Relaxed crystal structures

Cs2WBr6 (Fm-3m), relaxed in PBE:
{"group": "Fm-3m", "cell": {"a": 11.068}, "sites": [["Cs", "8c", 0.25, 0.25, 0.25], ["W", "4a", 0, 0, 0], ["Br", "24e", 0.2311, 0, 0]]}

Cs2MnI6 (Fm-3m), relaxed in PBE:
{"group": "Fm-3m", "cell": {"a": 11.714}, "sites": [["Cs", "8c", 0.25, 0.25, 0.25], ["Mn", "4a", 0, 0, 0], ["I", "24e", 0.2315, 0, 0]]}

K2FeCl6 (Fm-3m), relaxed in PBE:
{"group": "Fm-3m", "cell": {"a": 9.855}, "sites": [["K", "8c", 0.25, 0.25, 0.25], ["Fe", "4a", 0, 0, 0], ["Cl", "24e", 0.2296, 0, 0]]}

Cs2FeBr6 (Fm-3m), relaxed in PBE:
{"group": "Fm-3m", "cell": {"a": 10.922}, "sites": [["Cs", "8c", 0.25, 0.25, 0.25], ["Fe", "4a", 0, 0, 0], ["Br", "24e", 0.2296, 0, 0]]}

Cs2CrI6 (Fm-3m), relaxed in PBE:
{"group": "Fm-3m", "cell": {"a": 11.687}, "sites": [["Cs", "8c", 0.25, 0.25, 0.25], ["Cr", "4a", 0, 0, 0], ["I", "24e", 0.2343, 0, 0]]}

K2WBr6 (Fm-3m), relaxed in PBE:
{"group": "Fm-3m", "cell": {"a": 10.623}, "sites": [["K", "8c", 0.25, 0.25, 0.25], ["W", "4a", 0, 0, 0], ["Br", "24e", 0.24, 0, 0]]}
